Relaxed structures from a DFT study of interstitial F at the coincidence interface of Al3Sc(111) with Ti-terminated TiN(111)

They can include metastable forms and reference structures, such as a clean host or a free molecule. Learned potentials proposed many of the starting structures, and made any amorphous part.

A periodic cell (Al54FN36Sc18Ti48), relaxed in r2SCAN with the first 36 atoms held:
157
Lattice="8.6688 5.0049 0 -8.6688 5.0049 0 0 0 23.9776" pbc="T T T"
N -1.446 0.846 19.349
N 1.444 0.838 19.344
N -2.883 3.336 19.349
N -0.008 3.336 19.349
N 2.896 3.336 19.349
N 5.771 3.336 19.349
N -1.446 5.843 19.344
N 4.334 5.843 19.344
N -4.335 5.851 19.349
N 1.444 5.851 19.349
N 0.007 8.341 19.349
N 2.882 8.341 19.349
Ti 0.006 0.008 20.512
Ti 1.444 2.498 20.512
Ti -5.787 5.013 20.512
Ti -2.884 5.012 20.512
Ti -0.008 5.012 20.512
Ti 2.896 5.012 20.512
Ti 5.772 5.012 20.512
Ti -1.446 7.503 20.512
Ti 4.334 7.503 20.512
Ti -1.446 2.506 20.576
Ti 4.334 2.506 20.576
Ti 1.444 7.511 20.576
Al 0.046 1.645 22.808
Al 2.842 1.645 22.808
Al -7.225 4.228 22.808
Al -1.446 4.228 22.808
Al 4.334 4.228 22.808
Al -2.844 6.65 22.808
Al -0.047 6.65 22.808
Al 5.732 6.65 22.808
Al 2.936 6.65 22.808
Sc -4.335 4.174 23
Sc 1.444 4.174 23
Sc 7.223 4.174 23
Al 0.018 0.015 1.282
Sc -1.444 2.506 1.268
Al 1.444 2.482 1.282
Sc 4.334 2.505 1.268
Al -5.799 5.02 1.282
Al -2.87 5.02 1.285
Al -0.019 5.02 1.285
Al 2.908 5.021 1.284
Al 5.76 5.02 1.285
Al -1.446 7.486 1.284
Sc 1.445 7.511 1.268
Al 4.334 7.486 1.284
Al -1.447 0.844 3.642
Sc 1.444 0.839 3.62
Al -2.883 3.336 3.644
Al -0.007 3.339 3.643
Al 2.894 3.339 3.642
Al 5.77 3.337 3.644
Al -4.335 5.849 3.642
Sc -1.446 5.843 3.631
Sc 4.333 5.843 3.632
Al 1.444 5.853 3.643
Al 0.003 8.342 3.642
Al 2.884 8.343 3.642
Al -2.884 1.673 6
Al -0.01 1.679 5.979
Al 2.897 1.679 5.979
Sc -4.322 4.169 5.999
Al -1.442 4.17 6.001
Sc 1.442 4.194 6
Al 4.328 4.17 6.001
Sc 7.208 4.169 6
Al -2.899 6.678 6
Al 0.001 6.686 6
Al 2.884 6.686 6.001
Al 1.443 9.171 5.98
Al 1.442 2.574 8.285
Al -5.729 4.981 8.284
Al 8.613 4.98 8.284
Al -4.331 2.525 8.369
Sc -1.441 2.505 8.386
Sc 4.325 2.505 8.386
Al -2.9 4.998 8.367
Al 0.012 5.01 8.368
Al 2.872 5.009 8.369
Al 5.784 4.999 8.367
Al -1.454 7.53 8.369
Sc 1.442 7.522 8.387
Sc 1.442 0.842 10.391
Sc -1.448 5.846 10.657
Sc 4.332 5.846 10.657
Al -5.737 3.353 10.843
Al 0.029 3.377 10.843
Al 2.855 3.376 10.842
Al -4.324 5.802 10.842
Al 7.208 5.802 10.843
Al -0.047 8.358 10.842
Al -2.939 3.37 10.857
Al 5.824 3.371 10.858
Al 1.442 5.791 10.857
F 1.444 0.839 12.357
Ti -1.458 2.515 13.117
Ti 4.345 2.515 13.117
Ti 1.443 7.499 13.117
Ti -4.329 2.51 13.168
Ti 1.444 2.629 13.175
Ti 8.563 4.95 13.175
Ti -5.676 4.95 13.176
Ti -2.889 5.004 13.168
Ti 0.004 5.014 13.169
Ti 2.883 5.014 13.168
Ti 5.777 5.004 13.168
Ti -1.452 7.515 13.168
N -2.884 1.672 14.339
N -0.007 1.677 14.323
N 2.894 1.677 14.323
N -1.441 4.171 14.339
N 4.328 4.171 14.339
N -2.898 6.676 14.34
N 0 6.685 14.339
N 2.886 6.685 14.34
N 1.443 9.174 14.322
N -4.304 4.158 14.373
N 1.444 4.211 14.373
N 7.192 4.158 14.373
Ti -1.45 0.836 15.573
Ti 1.444 0.838 15.552
Ti -5.776 3.338 15.573
Ti -2.892 3.341 15.569
Ti -0.001 3.346 15.573
Ti 2.889 3.345 15.574
Ti 5.78 3.341 15.568
Ti -4.331 5.841 15.573
Ti -1.446 5.843 15.566
Ti 1.444 5.842 15.568
Ti 4.334 5.843 15.566
Ti -0.005 8.343 15.574
N 0 0.005 16.84
N -4.333 2.505 16.848
N -1.442 2.505 16.847
N 1.444 2.506 16.84
N 4.33 2.505 16.847
N -5.781 5.01 16.84
N -2.888 5.008 16.848
N -0.002 5.012 16.848
N 2.889 5.012 16.848
N 5.776 5.008 16.848
N -1.448 7.51 16.848
N 1.444 7.516 16.847
Ti -2.892 1.672 18.12
Ti 0.003 1.67 18.118
Ti 2.884 1.67 18.119
Ti -7.225 4.18 18.119
Ti -4.336 4.176 18.122
Ti -1.446 4.176 18.121
Ti 1.443 4.176 18.122
Ti 4.332 4.176 18.121
Ti 7.223 4.175 18.122
Ti -2.89 6.677 18.12
Ti -0.002 6.677 18.12
Ti 2.89 6.678 18.12

A periodic cell (Al54FN36Sc18Ti48), relaxed in r2SCAN with the first 36 atoms held:
157
Lattice="8.6688 5.0049 0 -8.6688 5.0049 0 0 0 23.9776" pbc="T T T"
N -1.446 0.846 19.349
N 1.444 0.838 19.344
N -2.883 3.336 19.349
N -0.008 3.336 19.349
N 2.896 3.336 19.349
N 5.771 3.336 19.349
N -1.446 5.843 19.344
N 4.334 5.843 19.344
N -4.335 5.851 19.349
N 1.444 5.851 19.349
N 0.007 8.341 19.349
N 2.882 8.341 19.349
Ti 0.006 0.008 20.512
Ti 1.444 2.498 20.512
Ti -5.787 5.013 20.512
Ti -2.884 5.012 20.512
Ti -0.008 5.012 20.512
Ti 2.896 5.012 20.512
Ti 5.772 5.012 20.512
Ti -1.446 7.503 20.512
Ti 4.334 7.503 20.512
Ti -1.446 2.506 20.576
Ti 4.334 2.506 20.576
Ti 1.444 7.511 20.576
Al 0.046 1.645 22.808
Al 2.842 1.645 22.808
Al -7.225 4.228 22.808
Al -1.446 4.228 22.808
Al 4.334 4.228 22.808
Al -2.844 6.65 22.808
Al -0.047 6.65 22.808
Al 5.732 6.65 22.808
Al 2.936 6.65 22.808
Sc -4.335 4.174 23
Sc 1.444 4.174 23
Sc 7.223 4.174 23
Al 0.017 0.017 1.291
Sc -1.446 2.507 1.277
Al 1.443 2.481 1.286
Sc 4.334 2.504 1.27
Al -5.797 5.021 1.292
Al -2.872 5.021 1.292
Al -0.017 5.021 1.292
Al 2.906 5.021 1.291
Al 5.761 5.02 1.291
Al -1.444 7.486 1.285
Sc 1.446 7.512 1.277
Al 4.334 7.488 1.288
Sc 1.44 0.844 3.639
Al 2.888 3.344 3.642
Al 5.777 3.344 3.643
Sc -1.443 5.849 3.64
Sc 4.334 5.857 3.637
Al -1.45 0.854 3.665
Al -5.783 3.345 3.658
Al -2.889 3.345 3.657
Al -0.007 3.345 3.653
Al -4.336 5.862 3.66
Al 1.447 5.859 3.665
Al 0.005 8.349 3.653
Al 4.333 4.129 5.907
Al -0.013 1.687 6.012
Al 2.884 1.68 6.016
Al -7.214 4.168 6.002
Sc -4.337 4.192 6.029
Al -1.459 4.169 6.002
Sc 1.427 4.177 6.028
Al -2.888 6.685 6.016
Al 0.009 6.692 6.01
Sc -1.432 9.181 6.028
Al 2.906 6.668 6.055
Al 5.758 6.668 6.056
Al -8.571 5.037 8.348
Al -0.101 5.038 8.349
Sc -1.439 2.548 8.418
Al 1.443 2.556 8.413
Al -4.336 2.658 8.418
Al -5.76 5.033 8.385
Al -2.913 5.033 8.386
Al 2.538 5.041 8.42
Al 6.127 5.043 8.421
Sc -4.337 7.484 8.388
Al -1.447 7.562 8.413
Sc 1.434 7.552 8.417
F 4.332 4.712 8.783
Sc 1.44 0.832 10.681
Sc -1.443 5.837 10.681
Sc 4.333 5.884 10.697
Al 2.785 3.341 10.935
Al -5.735 3.385 10.883
Al -2.937 3.384 10.882
Al 0.032 3.363 10.873
Al -4.336 5.8 10.862
Al 1.437 5.79 10.872
Al 7.228 5.791 10.872
Al -2.788 8.345 10.935
Al -0.035 8.368 10.872
Ti -1.452 2.504 13.107
Ti 4.333 2.505 13.12
Ti 1.449 7.509 13.106
Ti -4.335 2.513 13.166
Ti 1.439 2.511 13.18
Ti -5.774 5.007 13.171
Ti -2.896 5.007 13.171
Ti 0.011 5.003 13.162
Ti 2.886 5.008 13.181
Ti 5.78 5.008 13.182
Ti 8.655 5.002 13.162
Ti -1.44 7.516 13.18
N -2.884 1.679 14.339
N -0.013 1.673 14.335
N 2.894 1.676 14.337
N -4.335 4.175 14.338
N -1.445 4.167 14.332
N 1.444 4.173 14.342
N 4.333 4.166 14.34
N 7.223 4.173 14.342
N -2.896 6.681 14.337
N 0.011 6.678 14.335
N 2.882 6.684 14.339
N 1.443 9.172 14.332
Ti -1.444 0.834 15.566
Ti 1.444 0.836 15.561
Ti -5.777 3.341 15.565
Ti -2.893 3.341 15.565
Ti 0 3.342 15.565
Ti 2.887 3.34 15.571
Ti 5.78 3.34 15.57
Ti -4.335 5.841 15.567
Ti -1.445 5.841 15.561
Ti 1.443 5.839 15.565
Ti 4.334 5.843 15.566
Ti -0.002 8.346 15.566
N -0.001 0.003 16.842
N -4.335 2.507 16.843
N -1.446 2.506 16.842
N 1.443 2.506 16.842
N 4.334 2.506 16.844
N -5.781 5.009 16.842
N -2.89 5.008 16.842
N -0.001 5.008 16.842
N 2.888 5.009 16.844
N 5.779 5.008 16.844
N -1.444 7.511 16.842
N 1.445 7.511 16.842
Ti -2.893 1.672 18.119
Ti 0.001 1.671 18.118
Ti 2.886 1.671 18.119
Ti -7.226 4.177 18.119
Ti -4.336 4.175 18.122
Ti -1.446 4.177 18.119
Ti 1.443 4.175 18.123
Ti 4.333 4.176 18.12
Ti 7.223 4.175 18.123
Ti -2.889 6.676 18.119
Ti -0.003 6.676 18.118
Ti 2.891 6.677 18.118

A periodic cell (Al54FN36Sc18Ti48), relaxed in r2SCAN with the first 36 atoms held:
157
Lattice="8.6688 5.0049 0 -8.6688 5.0049 0 0 0 23.9776" pbc="T T T"
N -1.446 0.846 19.349
N 1.444 0.838 19.344
N -2.883 3.336 19.349
N -0.008 3.336 19.349
N 2.896 3.336 19.349
N 5.771 3.336 19.349
N -1.446 5.843 19.344
N 4.334 5.843 19.344
N -4.335 5.851 19.349
N 1.444 5.851 19.349
N 0.007 8.341 19.349
N 2.882 8.341 19.349
Ti 0.006 0.008 20.512
Ti 1.444 2.498 20.512
Ti -5.787 5.013 20.512
Ti -2.884 5.012 20.512
Ti -0.008 5.012 20.512
Ti 2.896 5.012 20.512
Ti 5.772 5.012 20.512
Ti -1.446 7.503 20.512
Ti 4.334 7.503 20.512
Ti -1.446 2.506 20.576
Ti 4.334 2.506 20.576
Ti 1.444 7.511 20.576
Al 0.046 1.645 22.808
Al 2.842 1.645 22.808
Al -7.225 4.228 22.808
Al -1.446 4.228 22.808
Al 4.334 4.228 22.808
Al -2.844 6.65 22.808
Al -0.047 6.65 22.808
Al 5.732 6.65 22.808
Al 2.936 6.65 22.808
Sc -4.335 4.174 23
Sc 1.444 4.174 23
Sc 7.223 4.174 23
Al 0.016 0.017 1.289
Sc -1.446 2.507 1.274
Al 1.442 2.483 1.289
Sc 4.333 2.507 1.273
Al -5.8 5.021 1.29
Al -2.873 5.022 1.289
Al -0.02 5.021 1.291
Al 2.907 5.022 1.289
Al 5.759 5.02 1.29
Al -1.447 7.488 1.289
Sc 1.443 7.512 1.273
Al 4.332 7.487 1.289
Sc 1.438 0.842 3.635
Sc -1.45 5.845 3.638
Sc 4.33 5.846 3.638
Al -1.45 0.847 3.655
Al -2.891 3.341 3.652
Al -0.01 3.342 3.656
Al 2.887 3.341 3.652
Al 5.768 3.34 3.655
Al -4.34 5.853 3.654
Al 1.44 5.853 3.654
Al -0.002 8.347 3.651
Al 2.878 8.346 3.655
Al -2.893 1.681 6.008
Al -0.01 1.679 6.008
Al 2.888 1.68 6
Al -7.23 4.175 6.001
Sc -4.342 4.18 6.022
Al -1.453 4.175 6.009
Sc 1.438 4.182 6.025
Al 4.322 4.167 6.002
Sc 7.215 4.179 6.026
Al -2.901 6.683 6.01
Al 0.001 6.694 6.002
Al 2.88 6.685 6.01
Al -5.766 5.003 8.348
Al -0.013 5.047 8.342
Al 5.741 5.002 8.343
Al -4.343 2.54 8.379
Sc -1.455 2.514 8.391
Al 1.435 2.542 8.376
Sc 4.312 2.5 8.392
Al -2.92 5.001 8.379
Al 2.846 5.003 8.379
Al 8.636 5.003 8.376
Sc 1.441 7.536 8.392
Al -1.46 7.556 8.38
Sc -7.184 5.823 10.606
Al 0.053 3.56 10.695
Al 7.062 5.691 10.693
Sc 4.295 5.845 10.651
Sc -1.465 5.879 10.652
Al 5.77 3.337 10.859
Al -5.725 3.372 10.862
Al -2.907 3.352 10.863
Al 2.829 3.383 10.856
Al -4.333 5.783 10.861
Al 1.445 5.856 10.858
Al -0.066 8.38 10.856
F 0.049 1.644 11.905
Ti -1.464 2.518 13.148
Ti 4.329 2.508 13.107
Ti 0.011 5 13.148
Ti 5.793 5.005 13.148
Ti 1.442 7.516 13.107
Ti -4.332 2.519 13.167
Ti 1.457 2.521 13.177
Ti -5.772 5.005 13.174
Ti -2.899 5.002 13.167
Ti 2.887 5.006 13.171
Ti -1.443 7.516 13.171
Ti -0.006 9.997 13.178
N -2.883 1.675 14.333
N 2.896 1.679 14.34
N -4.335 4.175 14.336
N -1.444 4.168 14.333
N 1.45 4.176 14.34
N 4.338 4.167 14.325
N -2.897 6.682 14.329
N 0.009 6.678 14.325
N 2.882 6.681 14.329
N -1.444 9.175 14.34
N 1.443 9.171 14.34
N -0.006 1.676 14.385
Ti -5.773 3.339 15.563
Ti -2.895 3.343 15.575
Ti 2.894 3.343 15.572
Ti 5.777 3.341 15.561
Ti 0.005 3.352 15.577
Ti -7.219 5.839 15.576
Ti -4.33 5.838 15.563
Ti -1.442 5.841 15.554
Ti 1.443 5.844 15.561
Ti 4.337 5.84 15.554
Ti 7.216 5.832 15.576
Ti -0.001 8.339 15.572
N 0 0.001 16.843
N -4.336 2.505 16.841
N -1.446 2.507 16.843
N 1.447 2.507 16.843
N 4.335 2.506 16.841
N -5.777 5.008 16.843
N -2.889 5.01 16.841
N 0 5.011 16.843
N 2.889 5.009 16.839
N 5.777 5.007 16.843
N -1.446 7.511 16.839
N 1.445 7.511 16.841
Ti -2.893 1.672 18.119
Ti 0.001 1.672 18.118
Ti 2.888 1.673 18.12
Ti -7.226 4.176 18.121
Ti -4.337 4.176 18.122
Ti -1.447 4.178 18.119
Ti 1.443 4.175 18.122
Ti 4.336 4.179 18.118
Ti 7.224 4.176 18.122
Ti -2.888 6.677 18.115
Ti -0.003 6.673 18.117
Ti 2.891 6.676 18.115

A periodic cell (Al54FN36Sc18Ti48), relaxed in r2SCAN with the first 36 atoms held:
157
Lattice="8.6688 5.0049 0 -8.6688 5.0049 0 0 0 23.9776" pbc="T T T"
N -1.446 0.846 19.349
N 1.444 0.838 19.344
N -2.883 3.336 19.349
N -0.008 3.336 19.349
N 2.896 3.336 19.349
N 5.771 3.336 19.349
N -1.446 5.843 19.344
N 4.334 5.843 19.344
N -4.335 5.851 19.349
N 1.444 5.851 19.349
N 0.007 8.341 19.349
N 2.882 8.341 19.349
Ti 0.006 0.008 20.512
Ti 1.444 2.498 20.512
Ti -5.787 5.013 20.512
Ti -2.884 5.012 20.512
Ti -0.008 5.012 20.512
Ti 2.896 5.012 20.512
Ti 5.772 5.012 20.512
Ti -1.446 7.503 20.512
Ti 4.334 7.503 20.512
Ti -1.446 2.506 20.576
Ti 4.334 2.506 20.576
Ti 1.444 7.511 20.576
Al 0.046 1.645 22.808
Al 2.842 1.645 22.808
Al -7.225 4.228 22.808
Al -1.446 4.228 22.808
Al 4.334 4.228 22.808
Al -2.844 6.65 22.808
Al -0.047 6.65 22.808
Al 5.732 6.65 22.808
Al 2.936 6.65 22.808
Sc -4.335 4.174 23
Sc 1.444 4.174 23
Sc 7.223 4.174 23
Al 0.018 0.01 1.282
Sc -1.448 2.499 1.27
Al 1.441 2.475 1.283
Al -5.801 5.012 1.287
Al -2.874 5.012 1.284
Al -0.022 5.014 1.285
Al 2.907 5.016 1.284
Al 5.755 5.013 1.286
Sc -4.338 7.503 1.266
Al -1.451 7.481 1.283
Sc 1.441 7.505 1.27
Al 4.329 7.483 1.287
Al -2.897 3.327 3.646
Al -0.017 3.324 3.648
Al 2.885 3.329 3.636
Sc -7.235 5.831 3.628
Al -4.336 5.826 3.637
Sc -1.452 5.832 3.627
Al 1.436 5.841 3.645
Sc 4.324 5.831 3.634
Al 7.21 5.834 3.639
Al -2.911 8.326 3.648
Al -0.006 8.334 3.644
Al 2.876 8.33 3.656
Al -5.72 6.663 5.928
Al -0.018 1.651 6.007
Sc -4.337 4.155 6.035
Al -1.461 4.159 5.993
Sc 1.428 4.173 5.996
Al 4.319 4.161 6.01
Sc 7.195 4.157 6.001
Al -2.892 6.662 6.005
Al 0.001 6.687 5.985
Al 2.871 6.665 6.009
Al 5.766 6.662 5.992
Al 1.432 9.161 6.005
Al 1.585 2.406 8.115
Sc -1.52 2.495 8.35
Al -0.056 5.097 8.293
Al -0.048 9.923 8.343
Al 2.807 4.944 8.419
Al -5.787 4.986 8.374
Al -2.936 4.983 8.4
Al 5.761 4.996 8.368
Sc -4.327 7.497 8.4
Al -1.457 7.534 8.368
Sc 1.445 7.494 8.398
Al 4.309 7.512 8.379
F 0.382 2.561 9.537
Sc 1.435 0.837 10.667
Sc -1.45 5.865 10.66
Sc 4.314 5.852 10.665
Al -5.736 3.378 10.864
Al -2.918 3.357 10.868
Al 2.908 3.365 10.922
Al 5.807 3.364 10.878
Al 7.162 5.746 10.908
Al -4.337 5.792 10.882
Al 1.439 5.785 10.869
Al -0.045 8.371 10.862
Al 0.011 3.489 11.093
Ti -1.456 2.5 13.118
Ti -4.319 7.51 13.136
Ti 1.447 7.52 13.104
Ti -0.004 0.007 13.166
Ti -4.334 2.517 13.164
Ti 1.456 2.516 13.171
Ti -5.769 5.01 13.171
Ti -2.886 5.007 13.171
Ti 0.004 5.037 13.216
Ti 2.881 5.012 13.182
Ti 5.777 5.001 13.181
Ti -1.443 7.53 13.172
N -2.889 1.675 14.34
N -0.006 1.681 14.333
N 2.904 1.677 14.338
N -7.222 4.173 14.333
N -4.331 4.177 14.337
N -1.443 4.168 14.345
N 1.446 4.178 14.348
N 4.332 4.168 14.344
N 7.225 4.181 14.341
N -2.89 6.682 14.343
N 0.008 6.7 14.348
N 2.882 6.687 14.336
Ti -1.443 0.838 15.567
Ti 1.446 0.842 15.561
Ti -5.775 3.344 15.562
Ti -2.892 3.344 15.569
Ti 0.004 3.344 15.57
Ti 2.887 3.341 15.571
Ti 5.783 3.345 15.573
Ti -4.334 5.84 15.569
Ti -1.446 5.849 15.571
Ti 1.447 5.847 15.574
Ti 4.335 5.844 15.565
Ti -0.001 8.351 15.568
N 0 0.008 16.844
N -4.335 2.509 16.843
N -1.446 2.508 16.844
N 1.445 2.507 16.845
N 4.335 2.507 16.846
N -5.779 5.01 16.843
N -2.889 5.009 16.845
N 0.001 5.011 16.848
N 2.889 5.01 16.845
N 5.779 5.011 16.845
N -1.443 7.515 16.847
N 1.446 7.516 16.845
Ti -2.893 1.672 18.119
Ti 0.001 1.673 18.119
Ti 2.887 1.671 18.12
Ti -7.224 4.178 18.118
Ti -4.335 4.176 18.123
Ti -1.445 4.177 18.12
Ti 1.444 4.175 18.124
Ti 4.333 4.178 18.121
Ti 7.223 4.176 18.123
Ti -2.888 6.677 18.12
Ti -0.002 6.678 18.121
Ti 2.891 6.678 18.12

A periodic cell (Al54FN36Sc18Ti48), relaxed in r2SCAN with the first 36 atoms held:
157
Lattice="8.6688 5.0049 0 -8.6688 5.0049 0 0 0 23.9776" pbc="T T T"
N -1.446 0.846 19.349
N 1.444 0.838 19.344
N -2.883 3.336 19.349
N -0.008 3.336 19.349
N 2.896 3.336 19.349
N 5.771 3.336 19.349
N -1.446 5.843 19.344
N 4.334 5.843 19.344
N -4.335 5.851 19.349
N 1.444 5.851 19.349
N 0.007 8.341 19.349
N 2.882 8.341 19.349
Ti 0.006 0.008 20.512
Ti 1.444 2.498 20.512
Ti -5.787 5.013 20.512
Ti -2.884 5.012 20.512
Ti -0.008 5.012 20.512
Ti 2.896 5.012 20.512
Ti 5.772 5.012 20.512
Ti -1.446 7.503 20.512
Ti 4.334 7.503 20.512
Ti -1.446 2.506 20.576
Ti 4.334 2.506 20.576
Ti 1.444 7.511 20.576
Al 0.046 1.645 22.808
Al 2.842 1.645 22.808
Al -7.225 4.228 22.808
Al -1.446 4.228 22.808
Al 4.334 4.228 22.808
Al -2.844 6.65 22.808
Al -0.047 6.65 22.808
Al 5.732 6.65 22.808
Al 2.936 6.65 22.808
Sc -4.335 4.174 23
Sc 1.444 4.174 23
Sc 7.223 4.174 23
Al 0.018 0.011 1.285
Sc -1.445 2.502 1.274
Al 1.444 2.48 1.286
Al -5.798 5.015 1.285
Al -2.869 5.017 1.288
Al -0.02 5.018 1.288
Al 2.909 5.019 1.287
Al 5.758 5.016 1.289
Sc -4.334 7.506 1.274
Al -1.445 7.485 1.291
Sc 1.445 7.508 1.274
Al 4.334 7.484 1.29
Al -0.005 3.332 3.65
Al 2.893 3.332 3.65
Sc -7.225 5.833 3.624
Al -4.334 5.837 3.646
Sc -1.444 5.837 3.64
Al 1.444 5.843 3.65
Sc 4.332 5.837 3.64
Al 7.221 5.837 3.646
Al -2.884 3.331 3.655
Al 5.772 3.332 3.655
Al 0.005 8.336 3.657
Al 2.883 8.335 3.657
Al -2.886 1.67 6.005
Al -0.016 1.666 5.977
Sc -4.331 4.168 6.021
Al -1.444 4.172 6.016
Sc 1.443 4.18 6.006
Al 4.33 4.172 6.016
Sc 7.217 4.168 6.021
Al -5.767 6.671 5.976
Al -2.897 6.675 6.006
Al 0.007 6.678 6.013
Al 2.879 6.678 6.013
Al 1.443 9.173 6.01
Al 1.443 2.424 8.205
Al -4.34 2.518 8.363
Sc -1.462 2.498 8.385
Al -5.749 4.984 8.363
Al -2.906 5.002 8.371
Al 0.021 4.963 8.405
Al 2.862 4.962 8.407
Al 5.79 5.003 8.371
Al 8.631 4.983 8.364
Sc -4.324 7.502 8.385
Al -1.445 7.524 8.363
Sc 1.441 7.498 8.417
Sc -7.227 5.716 10.623
Sc -1.472 5.904 10.654
Sc 4.357 5.904 10.655
Al -5.729 3.355 10.868
Al -3.001 3.403 10.869
Al 5.887 3.404 10.87
Al -0.29 3.459 10.878
Al 3.175 3.458 10.876
Al -4.351 5.824 10.879
Al 1.442 5.805 10.888
Al 7.235 5.824 10.879
Al -0.054 8.36 10.867
F 1.442 2.76 10.969
Ti -1.47 2.503 13.143
Ti -4.312 7.508 13.142
Ti 1.443 7.532 13.107
Ti -0.009 0.012 13.164
Ti -4.339 2.52 13.175
Ti 1.444 2.514 13.157
Ti -5.772 5.017 13.164
Ti -2.892 5.008 13.168
Ti 0.002 5.008 13.176
Ti 2.886 5.009 13.175
Ti 5.779 5.008 13.169
Ti -1.442 7.525 13.175
N -2.895 1.674 14.345
N -0.001 1.683 14.342
N 2.889 1.683 14.341
N -7.225 4.174 14.33
N -4.334 4.18 14.34
N -1.446 4.169 14.34
N 1.444 4.171 14.338
N 4.333 4.169 14.34
N 7.222 4.18 14.34
N -2.887 6.679 14.345
N 0.008 6.686 14.334
N 2.879 6.686 14.335
Ti -1.446 0.835 15.569
Ti 1.444 0.838 15.561
Ti -5.778 3.342 15.564
Ti -2.894 3.345 15.572
Ti 0.004 3.344 15.566
Ti 2.884 3.343 15.567
Ti 5.783 3.346 15.572
Ti -4.334 5.84 15.569
Ti -1.447 5.843 15.563
Ti 1.444 5.846 15.564
Ti 4.335 5.843 15.563
Ti -0.003 8.347 15.565
N -0.001 0.005 16.842
N -4.337 2.509 16.844
N -1.446 2.508 16.844
N 1.444 2.506 16.844
N 4.334 2.508 16.844
N -5.78 5.01 16.842
N -2.891 5.011 16.845
N 0.001 5.01 16.843
N 2.887 5.01 16.843
N 5.778 5.011 16.845
N -1.444 7.514 16.844
N 1.444 7.512 16.841
Ti -2.894 1.672 18.12
Ti 0.001 1.673 18.118
Ti 2.886 1.673 18.119
Ti -7.225 4.177 18.119
Ti -4.336 4.176 18.123
Ti -1.446 4.178 18.12
Ti 1.444 4.175 18.123
Ti 4.333 4.178 18.12
Ti 7.223 4.176 18.123
Ti -2.888 6.677 18.119
Ti -0.002 6.677 18.119
Ti 2.89 6.677 18.118
